Relaxed structures from a DFT study of Ag on Al's site in GaAlAs2 (P-4m2)

They can include metastable forms and reference structures, such as a clean host or a free molecule. Learned potentials proposed many of the starting structures, and made any amorphous part.

A periodic cell (AgAl11As24Ga12, charge -2), relaxed in r2SCAN:
48
Lattice="-4.0142 -8.0284 -5.6691 4.0142 -8.0284 5.6691 -8.0284 4.0142 5.6691" pbc="T T T"
Al -6.007 -6.028 -2.889
Al -2 -10.004 -2.781
As -2.035 -12.05 -1.455
As -2 -8.074 -1.362
As -6.012 -8.01 -1.412
As -5.985 -4.038 -1.446
As -1.993 -3.969 -1.375
Ga -0.045 -12.088 -0.004
Ga -3.978 -8.06 0.01
Ga -0.032 -8.069 0.019
Ga -8.029 -8.006 0.002
Ga -7.978 -3.977 -0.005
Ga -3.969 -3.979 0.001
Ga -0.032 -3.953 0.014
As -0.051 -14.064 1.366
As 0.012 -10.081 1.432
As -8.03 -6.001 1.43
As -4.012 -6.019 1.416
As 0.005 -6.006 1.393
As -7.959 -2.003 1.375
As -3.991 -1.98 1.45
As -4.033 -10.06 1.452
As 0.028 -1.969 1.453
Al -1.994 -10.054 2.832
Al -6.015 -6.022 2.836
Al -1.992 -6.006 2.809
Al 1.986 -6.021 2.82
Ag -10.03 -2.013 2.819
Al -6.024 -1.987 2.808
Al -1.982 -1.98 2.845
Al -6.032 -10.052 2.863
Al 1.993 -10.068 2.875
As -6.028 -8.029 4.25
As -1.992 -8.013 4.205
As 1.988 -8.027 4.205
As -6.041 -4.005 4.24
As -2.017 -4.007 4.243
As -6.03 -12.056 4.266
As -6.035 0.01 4.255
Ga -3.982 -8.066 5.659
Ga 0.002 -8.027 5.661
Ga 3.968 -8.007 5.668
Ga -4.036 -4.021 5.671
Ga -0.007 -4.022 5.671
As -4.039 -6.035 7.083
As -0.036 -6.028 7.095
As -4.016 -2.004 7.092
Al -2.039 -6.017 8.507

A periodic cell (AgAl11As24Ga12, atomic moments summing to 1.2 μB), relaxed in r2SCAN:
48
Lattice="-4.0142 -8.0284 -5.6691 4.0142 -8.0284 5.6691 -8.0284 4.0142 5.6691" pbc="T T T"
Al -6.083 -6.021 -2.862
As -2.026 -12.042 -1.431
As -1.995 -8.093 -1.383
As -6.022 -8.021 -1.433
As -6.027 -4.014 -1.433
As -1.997 -3.957 -1.38
Ga -0.021 -16.035 0.008
Ga -0.029 -12.057 0.003
Ga -8.016 -8.03 -0.001
Ga -4.015 -8.029 -0.006
Ga -8.019 -4.005 0.016
Ga -4.017 -4.019 -0.011
As -0.104 -14.044 1.418
As -0.021 -10.052 1.424
As -4.029 -10.044 1.421
As -8.006 -6.025 1.422
As -4.014 -6.025 1.42
As 0 -6.023 1.414
As -7.905 -2.01 1.426
As -3.962 -1.999 1.412
As 0.017 -1.991 1.416
Al -2.024 -10.03 2.836
Al 1.986 -10.027 2.82
Al -10.019 -6.025 2.811
Al -6.011 -6.031 2.85
Al -2.003 -6.015 2.824
Ag -10.033 -2.008 2.78
Al -5.95 -2.011 2.834
Al -1.976 -2.001 2.833
Al -6.025 -10.031 2.852
As -2.013 -8.02 4.238
As 1.99 -8.021 4.246
As -6.007 -4.019 4.249
As -2.013 -4.011 4.236
As -6.005 0.002 4.247
As -6.028 -12.032 4.271
As -6.024 -8.035 4.273
Ga -4.006 -8.039 5.69
Ga -0.014 -8.022 5.669
Ga -8.021 -4.022 5.663
Ga -4.009 -4.014 5.674
Ga -0.016 -4.014 5.661
Ga -8.012 0.003 5.662
As -4.028 -6.019 7.098
As -0.061 -6.016 7.089
As -4.01 -2.007 7.095
Al -2.038 -6.011 8.523
Al -6.026 -2.005 8.486

A periodic cell (AgAl11As24Ga12, charge +2), relaxed in r2SCAN:
48
Lattice="-4.0142 -8.0284 -5.6691 4.0142 -8.0284 5.6691 -8.0284 4.0142 5.6691" pbc="T T T"
Al -6.144 -6.017 -2.836
As -6.032 -8.04 -1.456
As -2.015 -12.058 -1.408
As -2.004 -8.117 -1.442
As -6.052 -3.99 -1.416
As -2.017 -3.963 -1.438
Ga -4.03 -8.02 -0.052
Ga -0.001 -16.044 0.007
Ga -0.006 -12.035 0.003
Ga -8.047 -4.022 0.032
Ga -4.032 -4.044 -0.041
As -4.029 -10.036 1.394
As -0.041 -10.037 1.422
As -7.985 -6.051 1.412
As -4.011 -6.039 1.4
As -0.013 -6.037 1.4
As -3.936 -2.01 1.38
As 0.017 -2.018 1.379
As -0.135 -14.034 1.48
As -7.873 -2.007 1.473
Ag -10.022 -2.018 2.73
Al -6.017 -10.018 2.836
Al -2.048 -10.01 2.827
Al -10.01 -6.075 2.755
Al -5.998 -6.043 2.844
Al -2.011 -6.022 2.814
Al -5.89 -2.035 2.838
Al -1.963 -2.024 2.804
As -2.005 -4.018 4.223
As -5.988 -0.009 4.237
As -6.023 -12.012 4.281
As -6.011 -8.043 4.291
As -2.023 -8.022 4.258
As 1.989 -7.998 4.278
As -5.989 -4.037 4.251
Ga -8.02 -4.012 5.615
Ga -0.02 -4.014 5.647
Ga -8.01 -0.039 5.603
Ga -4.013 -8.013 5.71
Ga -0.022 -8.016 5.667
Ga -3.988 -4.014 5.661
Ga -3.992 -0.031 5.657
As -4.021 -6.002 7.114
As -0.081 -6.009 7.089
As -4.005 -2.02 7.096
Al -6.047 -5.966 8.456
Al -2.042 -6.005 8.535
Al -6.026 -2.005 8.458

A periodic cell (AgAl11As24Ga12, charge +2, atomic moments summing to 1.2 μB), relaxed in r2SCAN:
48
Lattice="-4.0142 -8.0284 -5.6691 4.0142 -8.0284 5.6691 -8.0284 4.0142 5.6691" pbc="T T T"
Al -6.024 -6.024 -2.823
Ag -1.998 -6.016 -2.796
As -2.014 -12.041 -1.413
As -6.022 -8.026 -1.416
As -6.02 -4.004 -1.417
As -2.008 -8.108 -1.341
As -2.019 -3.935 -1.331
Ga -4.036 -8.032 0.016
Ga -8.04 -4.045 -0.027
Ga -4.043 -4.006 0.023
As -0.047 -14.042 1.364
As -4.018 -10.054 1.428
As -0.006 -10.052 1.442
As -8.022 -6.028 1.414
As -4.017 -6.021 1.433
As -0.001 -6.023 1.437
As -7.981 -2.012 1.369
As -4.026 -1.983 1.441
As -0.014 -1.988 1.432
Al -6.028 -10.03 2.824
Al -2.019 -10.027 2.835
Al -10.029 -6.026 2.791
Al -6.025 -6.015 2.829
Al -2.008 -6.011 2.832
Al -2.013 -2.007 2.844
Al -6.029 -2.014 2.866
As -6.018 -12.045 4.23
As -6.017 -8.026 4.235
As -2.005 -8.025 4.246
As -2.01 -4.013 4.246
As 2.001 -8.022 4.263
As -6.023 -4.025 4.261
As -6.023 0.012 4.252
Ga -8.016 -7.99 5.631
Ga -4.02 -8.005 5.641
Ga -0.006 -8.027 5.664
Ga -8.01 -4.017 5.682
Ga -4.007 -4.011 5.661
Ga -0.007 -4.012 5.657
Ga -8.005 -0.006 5.676
Ga -4.015 -0.011 5.656
As -4.003 -6.022 7.085
As 0.006 -6.019 7.082
As -4.012 -2.009 7.086
Al -6.009 -6.016 8.469
Al -1.999 -6.027 8.491
Al -6.012 -2.004 8.476
Ga -3.998 -4.043 11.3

A periodic cell (AgAl11As24Ga12, charge -1, atomic moments summing to 0.6 μB), relaxed in r2SCAN:
48
Lattice="-4.0142 -8.0284 -5.6691 4.0142 -8.0284 5.6691 -8.0284 4.0142 5.6691" pbc="T T T"
Al -6.022 -6.029 -2.889
As -2.033 -12.023 -1.454
As -6.018 -8.01 -1.415
As -5.993 -4.036 -1.45
As -2.008 -8.046 -1.322
As -1.998 -3.985 -1.322
Ga -0.039 -12.083 -0.018
Ga -0.006 -8.057 0.03
Ga -8.03 -8.01 0.002
Ga -4.013 -8.042 0.031
Ga -7.984 -3.977 -0.018
Ga -4.009 -3.994 0.022
Ga 0.008 -3.983 0.03
As -0.061 -14.059 1.371
As -4.028 -10.059 1.444
As 0.003 -10.084 1.422
As -8.021 -5.994 1.42
As -4.023 -6.016 1.441
As 0.009 -6.017 1.421
As -7.961 -2.003 1.381
As -3.988 -1.979 1.444
As 0.017 -1.965 1.439
Al 2.002 -10.094 2.83
Al -1.997 -10.05 2.83
Al -10.023 -5.961 2.843
Al -1.997 -6.007 2.823
Ag -10.036 -2.004 2.819
Al -6.019 -1.994 2.806
Al -1.985 -1.985 2.847
Al -6.031 -10.047 2.852
Al -6.027 -6.02 2.851
As 1.997 -8.052 4.211
As -6.03 -8.034 4.248
As -1.99 -8.019 4.208
As -6.038 -4.001 4.246
As -2.019 -4.006 4.245
As -6.027 0.006 4.25
As -6.023 -12.054 4.255
Ga -3.985 -8.068 5.644
Ga 0.004 -8.029 5.655
Ga 3.986 -8.007 5.651
Ga -4.033 -4.018 5.671
Ga -0.01 -4.017 5.664
As -4.027 -6.045 7.073
As -0.035 -6.027 7.085
As -4.015 -2.004 7.09
Al -2.034 -6.021 8.501
Al -6.027 -2.005 8.492

A periodic cell (AgAl11As24Ga12, charge +1, atomic moments summing to 0.6 μB), relaxed in r2SCAN:
48
Lattice="-4.0142 -8.0284 -5.6691 4.0142 -8.0284 5.6691 -8.0284 4.0142 5.6691" pbc="T T T"
Al -6.084 -6.021 -2.87
As -2.028 -12.033 -1.43
As -1.984 -8.073 -1.359
As -6.021 -8.018 -1.434
As -6.032 -4.011 -1.429
As -1.999 -3.974 -1.356
Ga -0.033 -12.057 -0.012
Ga -8.014 -8.031 -0.007
Ga -4.021 -8.022 -0.007
Ga -8.026 -4.013 0.006
Ga -4.031 -4.025 -0.008
As -0.091 -14.04 1.427
As -0.024 -10.062 1.424
As -4.025 -10.045 1.417
As -8.003 -6.024 1.425
As -4.017 -6.025 1.431
As -0.001 -6.022 1.429
As -7.917 -2.01 1.436
As -3.966 -1.994 1.413
As 0.01 -1.984 1.417
Al -6.024 -10.027 2.839
Al -2.026 -10.027 2.831
Al -10.018 -6.007 2.794
Al -2.008 -6.014 2.83
Ag -10.035 -2.009 2.793
Al -5.953 -2.016 2.835
Al -1.98 -2.004 2.832
Al -6.013 -6.03 2.854
As -2.015 -8.025 4.245
As -2.011 -4.011 4.239
As -6.003 0.004 4.25
As -6.025 -12.028 4.267
As -6.03 -8.04 4.274
As 1.994 -8.03 4.25
As -6.006 -4.02 4.257
Ga -4.015 -8.035 5.677
Ga -0.012 -8.022 5.66
Ga 4.001 -8.009 5.663
Ga -8.005 -4.016 5.673
Ga -4.005 -4.013 5.668
Ga -0.016 -4.014 5.656
Ga -8.001 -0.005 5.663
As -4.023 -6.022 7.096
As -0.059 -6.016 7.088
As -4.01 -2.008 7.094
Al -6.037 -6.031 8.468
Al -2.036 -6.012 8.517
Al -6.021 -2.004 8.478

A periodic cell (AgAl11As24Ga12, charge +1, atomic moments summing to 1.8 μB), relaxed in r2SCAN:
48
Lattice="-4.0142 -8.0284 -5.6691 4.0142 -8.0284 5.6691 -8.0284 4.0142 5.6691" pbc="T T T"
Al -6.026 -6.023 -2.816
Ag -1.997 -6.017 -2.802
As -2.016 -12.051 -1.417
As -2.013 -8.126 -1.362
As -6.022 -8.027 -1.418
As -6.017 -4.005 -1.419
As -2.011 -3.918 -1.356
Ga -4.03 -8.037 0.017
Ga -8.038 -4.042 -0.015
Ga -4.027 -4.004 0.017
As -0.055 -14.047 1.359
As -4.021 -10.051 1.43
As -0.004 -10.047 1.439
As -8.025 -6.03 1.414
As -4.013 -6.02 1.421
As 0 -6.025 1.423
As -7.967 -2.007 1.356
As -4.022 -1.988 1.435
As -0.009 -1.993 1.432
Al -6.029 -10.033 2.834
Al -2.017 -10.03 2.837
Al -10.03 -6.042 2.81
Al -6.021 -6.017 2.827
Al -2.005 -6.011 2.829
Al -2.01 -2.004 2.845
Al -6.024 -2.01 2.867
As -6.021 -12.045 4.234
As -6.018 -8.023 4.235
As -2.003 -8.022 4.238
As -2.01 -4.013 4.242
As 1.997 -8.014 4.256
As -6.023 -4.025 4.253
As -6.024 0.01 4.25
Ga -8.019 -7.998 5.644
Ga -4.016 -8.003 5.649
Ga -8.02 3.988 5.644
Ga -0.008 -8.025 5.671
Ga -8.022 -4.023 5.674
Ga -4.01 -4.011 5.666
Ga -0.008 -4.013 5.664
Ga -8.013 0.001 5.68
Ga -4.014 -0.008 5.663
As -4.006 -6.016 7.085
As 0.003 -6.019 7.083
As -4.013 -2.009 7.086
Al -6.012 -5.999 8.485
Al -2.002 -6.024 8.499
Al -6.017 -2.005 8.484

A periodic cell (AgAl23As48Ga24, atomic moments summing to 1.2 μB), relaxed in r2SCAN:
96
Lattice="8.0284 0 -11.3381 4.0142 12.0426 -5.6691 8.0284 4.0142 11.3381" pbc="T T T"
Al 10.03 6.02 -14.165
Al 10.05 10.04 -14.172
As 10.034 8.032 -12.757
As 10.044 12.051 -12.762
As 14.095 11.951 -12.737
Ga 12.068 12.063 -11.366
Ga 12.04 8.019 -11.337
As 7.951 2.045 -9.952
As 8.019 6.041 -9.92
As 12.025 6.007 -9.908
As 8.029 10.046 -9.918
As 12.062 10.033 -9.934
As 16.059 14.049 -9.93
Ag 10.051 2.008 -8.501
Al 10.014 6.039 -8.495
Al 6.023 10.041 -8.502
Al 10.05 10.041 -8.53
Al 14.057 10.027 -8.507
Al 14.055 14.046 -8.517
As 6.005 4.027 -7.077
As 9.971 4.083 -7.069
As 6.023 8.033 -7.09
As 14.041 8.02 -7.094
As 10.034 8.052 -7.099
As 6.04 12.043 -7.083
As 10.071 12.035 -7.128
As 14.062 12.04 -7.101
Ga 4.017 0.007 -5.671
Ga 12.005 4.002 -5.702
Ga 8.009 4.057 -5.655
Ga 4.016 8.039 -5.667
Ga 8.029 8.034 -5.674
Ga 12.033 8.023 -5.677
Ga 8.077 12.026 -5.696
Ga 12.054 12.039 -5.687
Ga 16.062 12.04 -5.672
As 8.039 2.023 -4.266
As 12.036 6.019 -4.253
As 8.045 10.033 -4.254
As 12.043 10.038 -4.258
As 12.068 14.042 -4.256
As 16.073 14.054 -4.251
As 4.016 2.014 -4.243
As 4.005 6.032 -4.24
As 8.012 6.046 -4.223
As 4.032 10.046 -4.236
As 16.056 10.036 -4.248
Al 2.007 2.002 -2.83
Al 6.032 2.005 -2.85
Al 6.007 6.011 -2.824
Al 10.033 6.017 -2.838
Al 14.047 6.017 -2.842
Al 6.044 9.999 -2.831
Al 10.043 10.027 -2.84
Al 14.043 10.043 -2.847
Al 10.058 14.029 -2.845
Al 14.068 14.049 -2.84
As 2.001 4.01 -1.416
As 6.02 3.997 -1.42
As 10.036 4.01 -1.428
As 14.057 4.015 -1.422
As 6.019 7.998 -1.406
As 10.03 8.024 -1.422
As 14.028 8.036 -1.438
As 10.05 12.03 -1.418
As 14.05 12.046 -1.426
Ga 0.025 0.012 0.014
Ga 4.001 3.988 0.017
Ga 8.027 4.005 -0.004
Ga 12.046 4.018 -0.008
Ga 8.027 8.014 0.004
Ga 12.032 8.031 -0.003
Ga 16.039 8.051 -0.011
Ga 8.052 12.017 0.008
Ga 12.05 12.04 0.001
Ga 16.05 12.054 -0.005
As 4.088 1.95 1.374
As 8.018 6.01 1.425
As 12.022 6.026 1.419
As 8.046 10.015 1.439
As 12.045 10.037 1.424
As 12.046 14.054 1.421
Al 6.006 6.009 2.833
Al 10.021 6.017 2.837
Al 14.026 6.038 2.843
Al 10.049 10.027 2.846
Al 14.046 10.038 2.835
Al 10.037 14.047 2.826
As 6.003 3.998 4.238
As 10.034 4.011 4.249
As 10.041 12.046 4.248
As 10.03 8.023 4.256
Ga 8.016 4.014 5.661
Ga 8.018 8.027 5.667
Ga 12.031 8.036 5.678
As 8.028 6.021 7.091

A periodic cell (AgAl23As48Ga24, charge +2), relaxed in r2SCAN:
96
Lattice="8.0284 0 -11.3381 4.0142 12.0426 -5.6691 8.0284 4.0142 11.3381" pbc="T T T"
Al 10.045 10.035 -14.183
As 10.033 8.025 -12.768
As 14.115 11.938 -12.757
As 10.039 12.044 -12.772
Ga 12.037 8.027 -11.363
Ga 12.053 12.083 -11.387
As 7.958 2.063 -9.95
As 12.079 10.035 -9.961
As 8.005 6.048 -9.934
As 12.031 6.011 -9.919
As 8.031 10.043 -9.932
As 16.07 14.044 -9.932
Al 10.048 10.047 -8.557
Ag 10.062 2.008 -8.497
Al 10.004 6.055 -8.533
Al 14.06 10.037 -8.517
Al 14.06 14.047 -8.519
As 5.99 4.033 -7.08
As 9.949 4.087 -7.085
As 6.022 8.031 -7.099
As 10.043 8.049 -7.111
As 14.047 8.024 -7.11
As 6.046 12.035 -7.1
As 10.085 12.028 -7.14
As 14.067 12.043 -7.11
Ga 12.025 3.973 -5.718
Ga 7.975 4.051 -5.656
Ga 8.025 8.021 -5.698
Ga 12.042 8.024 -5.697
Ga 8.079 11.992 -5.721
Ga 12.062 12.031 -5.691
Ga 16.063 12.038 -5.678
Ga 4.072 12.048 -5.65
As 4.014 2.01 -4.255
As 8.044 2.02 -4.272
As 12.026 6.01 -4.281
As 8.062 10.01 -4.269
As 12.053 10.029 -4.267
As 16.056 10.036 -4.258
As 12.065 14.035 -4.272
As 16.068 14.047 -4.258
As 4.004 6.03 -4.245
As 8.014 6.036 -4.23
As 4.03 10.037 -4.246
Al 6.02 2.006 -2.856
Al 14.055 6.006 -2.859
Al 6.05 9.978 -2.865
Al 10.055 10.017 -2.85
Al 14.052 10.041 -2.853
Al 5.994 6.003 -2.829
Al 10.037 6.006 -2.845
Al 18.052 10.036 -2.84
Al 10.068 14.021 -2.838
Al 14.064 14.048 -2.845
As 1.992 4.004 -1.434
As 6.014 3.982 -1.405
As 10.042 4.006 -1.429
As 14.068 4.024 -1.415
As 6.031 7.989 -1.41
As 10.037 8.017 -1.431
As 14.019 8.025 -1.449
As 10.066 12.019 -1.426
As 14.052 12.044 -1.437
Ga 3.966 4.002 0.015
Ga 8.031 4.006 -0.004
Ga 12.056 4.011 -0.005
Ga 8.037 8.012 -0.006
Ga 12.033 8.031 -0.007
Ga 16.04 8.073 -0.026
Ga 8.081 12.018 0.002
Ga 12.065 12.039 -0.003
Ga 16.048 12.063 -0.023
As 4.088 1.919 1.358
As 8.027 6.009 1.418
As 12.032 6.026 1.406
As 8.047 10.01 1.425
As 12.044 10.037 1.415
As 12.049 14.051 1.409
Al 6.014 6.015 2.822
Al 10.03 6.02 2.833
Al 10.05 10.029 2.836
Al 14.034 10.04 2.826
Al 10.06 14.043 2.831
Al 14.055 14.047 2.82
Al 14.02 6.042 2.859
As 6.007 3.995 4.222
As 10.034 4.01 4.237
As 10.024 8.023 4.246
As 10.041 12.042 4.241
Ga 8.027 4.011 5.653
Ga 12.036 4.023 5.658
Ga 8.017 8.033 5.66
Ga 12.013 8.039 5.679
Ga 12.043 12.043 5.658
As 8.027 6.019 7.072
Al 10.032 6.011 8.492

A periodic cell (AgAl23As48Ga24, charge -1, atomic moments summing to 0.6 μB), relaxed in r2SCAN:
96
Lattice="8.0284 0 -11.3381 4.0142 12.0426 -5.6691 8.0284 4.0142 11.3381" pbc="T T T"
Al 10.06 10.036 -14.172
As 10.037 8.023 -12.759
As 10.047 12.056 -12.778
As 14.099 11.957 -12.739
Ga 12.071 12.066 -11.374
Ga 8.033 8.011 -11.331
Ga 12.039 8.014 -11.33
As 7.967 1.992 -9.949
As 8.034 6.008 -9.909
As 12.024 6.005 -9.901
As 8.029 10.037 -9.924
As 12.059 10.037 -9.932
As 16.052 14.053 -9.938
Ag 10.042 2.008 -8.515
Al 6.031 6.014 -8.5
Al 10.025 6.018 -8.462
Al 6.023 10.043 -8.501
Al 10.047 10.043 -8.525
Al 14.056 10.03 -8.503
Al 14.054 14.045 -8.518
As 6.037 4.006 -7.096
As 10.042 4.059 -7.054
As 6.024 8.03 -7.091
As 14.042 8.023 -7.088
As 10.035 8.053 -7.099
As 6.019 12.042 -7.08
As 10.06 12.04 -7.121
As 14.063 12.042 -7.094
Ga 4.03 0.001 -5.681
Ga 4.035 4.01 -5.675
Ga 8.062 4.059 -5.677
Ga 12.006 4.054 -5.665
Ga 4.019 8.038 -5.662
Ga 8.033 8.038 -5.669
Ga 12.03 8.034 -5.668
Ga 8.056 12.048 -5.686
Ga 16.069 12.04 -5.667
Ga 12.049 12.051 -5.681
As 8.041 2.025 -4.268
As 8.035 10.04 -4.255
As 4.026 10.052 -4.254
As 12.038 10.052 -4.256
As 4.021 2.008 -4.249
As 4.012 6.02 -4.246
As 8.017 6.043 -4.228
As 12.049 6.05 -4.224
As 16.061 10.033 -4.242
As 12.083 14.052 -4.244
As 16.082 14.057 -4.25
Al 6.037 2.006 -2.851
Al 2.014 2 -2.828
Al 2.01 6.002 -2.82
Al 6.013 6.012 -2.823
Al 10.032 6.031 -2.83
Al 14.047 6.032 -2.825
Al 6.03 10.014 -2.838
Al 10.033 10.038 -2.838
Al 14.04 10.041 -2.846
Al 10.071 14.041 -2.837
Al 14.082 14.045 -2.835
As 14.029 3.997 -1.455
As 1.993 3.999 -1.399
As 6.016 3.998 -1.416
As 10.029 4.013 -1.431
As 6.012 8.005 -1.411
As 10.02 8.036 -1.417
As 14.029 8.048 -1.432
As 10.05 12.037 -1.414
As 14.059 12.04 -1.419
Ga 4.001 3.976 0.032
Ga 8.026 4.008 -0.002
Ga 12.039 4.02 -0.013
Ga 16.02 4.048 -0.01
Ga 8.018 8.021 0.007
Ga 12.028 8.029 -0.004
Ga 16.016 7.994 0.015
Ga 8.04 12.024 0.006
Ga 12.05 12.035 0
As 4.108 1.954 1.41
As 8.008 6.015 1.428
As 12.001 6.025 1.417
As 8.047 10.02 1.445
As 12.052 10.034 1.428
As 12.046 14.051 1.418
Al 6.003 6.009 2.839
Al 10.013 6.016 2.832
Al 14.036 6.027 2.785
Al 10.052 10.025 2.847
Al 10.02 14.039 2.81
As 10.037 4.011 4.247
As 10.043 12.043 4.246
As 6.005 4.008 4.254
As 10.042 8.021 4.255
Ga 8.017 4.016 5.661
Ga 8.027 8.024 5.668
As 8.03 6.023 7.097

A periodic cell (AgAl23As48Ga24, charge -2), relaxed in r2SCAN:
96
Lattice="8.0284 0 -11.3381 4.0142 12.0426 -5.6691 8.0284 4.0142 11.3381" pbc="T T T"
Al 10.061 10.044 -14.167
As 10.047 8.028 -12.756
As 10.06 12.053 -12.759
As 14.049 11.989 -12.733
Ga 8.041 8.012 -11.322
Ga 12.051 8.007 -11.312
Ga 8.055 12.042 -11.341
Ga 12.094 12.004 -11.34
As 7.971 2.007 -9.951
As 8.042 6.009 -9.905
As 12.024 5.997 -9.91
As 8.027 10.034 -9.913
As 12.037 10.01 -9.894
As 16.049 14.038 -9.946
Ag 10.03 2.002 -8.51
Al 6.037 6.017 -8.495
Al 10.036 6.016 -8.45
Al 10.042 10.039 -8.503
Al 14.053 10.022 -8.498
Al 6.02 10.052 -8.493
As 6.045 4.006 -7.089
As 10.036 4.06 -7.064
As 6.033 8.035 -7.087
As 14.042 8.019 -7.078
As 10.026 8.06 -7.089
As 6.032 12.047 -7.072
As 10.047 12.044 -7.127
As 14.053 12.045 -7.096
Ga 4.047 4.007 -5.663
Ga 8.081 4.048 -5.671
Ga 11.994 4.044 -5.673
Ga 4.026 8.047 -5.656
Ga 12.024 8.029 -5.66
Ga 16.064 12.045 -5.677
Ga 8.069 12.091 -5.659
Ga 12.034 12.057 -5.688
Ga 8.039 8.05 -5.647
As 8.04 2.005 -4.274
As 12.03 10.055 -4.26
As 16.083 14.055 -4.251
As 4.023 2.003 -4.238
As 4.013 6.024 -4.246
As 8.017 6.046 -4.229
As 12.058 6.037 -4.221
As 16.057 10.041 -4.244
As 4.033 10.053 -4.244
As 8.017 10.061 -4.244
As 12.085 14.049 -4.242
Al 6.053 2.009 -2.852
Al 10.037 2.008 -2.857
Al 2.015 2.007 -2.816
Al 2.011 6.009 -2.819
Al 6.027 6.021 -2.833
Al 10.033 6.037 -2.833
Al 14.051 6.04 -2.816
Al 6.026 10.04 -2.787
Al 10.021 10.055 -2.836
Al 14.032 10.052 -2.846
Al 14.081 14.055 -2.833
As 6.032 4.018 -1.453
As 2.017 4.012 -1.401
As 10.029 4.016 -1.429
As 14.043 3.999 -1.45
As 6.007 8 -1.419
As 10.018 8.043 -1.415
As 14.043 8.063 -1.43
As 14.06 12.048 -1.415
As 10.017 12.056 -1.42
Ga 4.054 3.966 0.012
Ga 8.019 4.003 -0.009
Ga 12.043 4.023 -0.018
Ga 16.033 4.057 0.005
Ga 8.007 8.027 0.008
Ga 12.034 8.032 -0.006
Ga 16.036 7.993 0.014
Ga 7.979 12.001 -0.007
Ga 12.027 12.04 -0.012
As 4.068 2.007 1.396
As 8.005 6.011 1.421
As 12.006 6.023 1.422
As 12.05 10.037 1.429
As 12.041 14.046 1.421
As 8.052 10.015 1.457
Al 6.021 2.008 2.79
Al 5.997 6.007 2.839
Al 10.009 6.018 2.832
Al 14.052 6.022 2.792
Al 10.009 14.044 2.809
Al 10.051 10.016 2.858
As 10.05 12.043 4.246
As 6.002 4.003 4.251
As 10.043 4.018 4.258
As 10.049 8.013 4.272
Ga 8.012 4.014 5.66
Ga 8.026 8.024 5.678
As 8.034 6.016 7.101

A periodic cell (AgAl23As48Ga24, charge -1, atomic moments summing to 0.6 μB), relaxed in r2SCAN:
96
Lattice="8.0284 0 -11.3381 4.0142 12.0426 -5.6691 8.0284 4.0142 11.3381" pbc="T T T"
Al 10.055 10.038 -14.171
As 10.04 8.027 -12.758
As 10.048 12.046 -12.762
As 14.061 11.981 -12.733
Ga 12.075 12.014 -11.352
Ga 8.036 8.019 -11.328
Ga 12.049 8.018 -11.332
Ga 8.043 12.04 -11.341
As 7.942 2.014 -9.934
As 8.033 6.009 -9.916
As 12.036 6.01 -9.92
As 8.027 10.034 -9.912
As 12.037 10.018 -9.903
As 16.056 14.034 -9.939
Ag 10.031 2.004 -8.527
Al 6.031 6.015 -8.499
Al 10.036 6.035 -8.492
Al 10.037 10.041 -8.503
Al 14.052 10.025 -8.503
Al 6.022 10.051 -8.489
Al 14.053 14.045 -8.524
As 6.027 4.004 -7.094
As 10.05 4.082 -7.067
As 6.022 8.03 -7.091
As 14.05 8.02 -7.086
As 10.032 8.051 -7.086
As 10.04 12.049 -7.103
As 14.057 12.04 -7.1
As 6.021 12.051 -7.066
Ga 4.028 4.008 -5.666
Ga 8.053 4.019 -5.685
Ga 12.032 4.02 -5.675
Ga 4.016 8.037 -5.662
Ga 8.029 8.041 -5.665
Ga 12.039 8.029 -5.667
Ga 12.045 12.05 -5.684
Ga 16.064 12.041 -5.672
Ga 8.046 12.078 -5.65
As 8.036 1.998 -4.271
As 12.037 10.045 -4.258
As 12.094 14.046 -4.252
As 16.082 14.051 -4.254
As 4.018 2.001 -4.244
As 4.011 6.018 -4.247
As 8.026 6.032 -4.25
As 12.053 6.027 -4.239
As 4.026 10.045 -4.249
As 8.024 10.049 -4.247
As 16.06 10.036 -4.243
Al 6.038 2.006 -2.85
Al 10.078 14.05 -2.854
Al 2.015 2.007 -2.818
Al 2.01 6.008 -2.819
Al 6.025 6.013 -2.843
Al 10.035 6.025 -2.84
Al 14.053 6.029 -2.828
Al 6.024 10.028 -2.816
Al 10.031 10.046 -2.838
Al 14.04 10.047 -2.845
Al 14.084 14.053 -2.835
As 2.007 4.007 -1.4
As 6.035 4.013 -1.445
As 10.033 4.01 -1.437
As 14.039 4.003 -1.444
As 6.019 8.008 -1.425
As 10.026 8.033 -1.427
As 14.033 8.047 -1.439
As 10.037 12.046 -1.42
As 14.058 12.046 -1.42
Ga 4.04 3.987 0.006
Ga 8.028 4.006 -0.01
Ga 12.038 4.018 -0.014
Ga 16.028 4.048 0.011
Ga 8.019 8.022 0
Ga 12.033 8.028 -0.006
Ga 16.028 7.999 0.009
Ga 8.01 12.007 -0.008
Ga 12.043 12.04 -0.001
As 4.107 2.022 1.415
As 8.006 6.011 1.417
As 11.995 6.019 1.414
As 8.044 10.012 1.442
As 12.049 10.032 1.425
As 12.046 14.048 1.425
Al 6.005 6.012 2.836
Al 10.007 6.018 2.831
Al 14.016 6.017 2.802
Al 10.046 10.021 2.848
Al 10.022 14.043 2.818
As 10.043 12.039 4.243
As 6.026 4.008 4.25
As 10.041 4.015 4.251
As 10.04 8.015 4.259
Ga 8.028 4.016 5.67
Ga 8.028 8.026 5.677
As 8.037 6.019 7.099
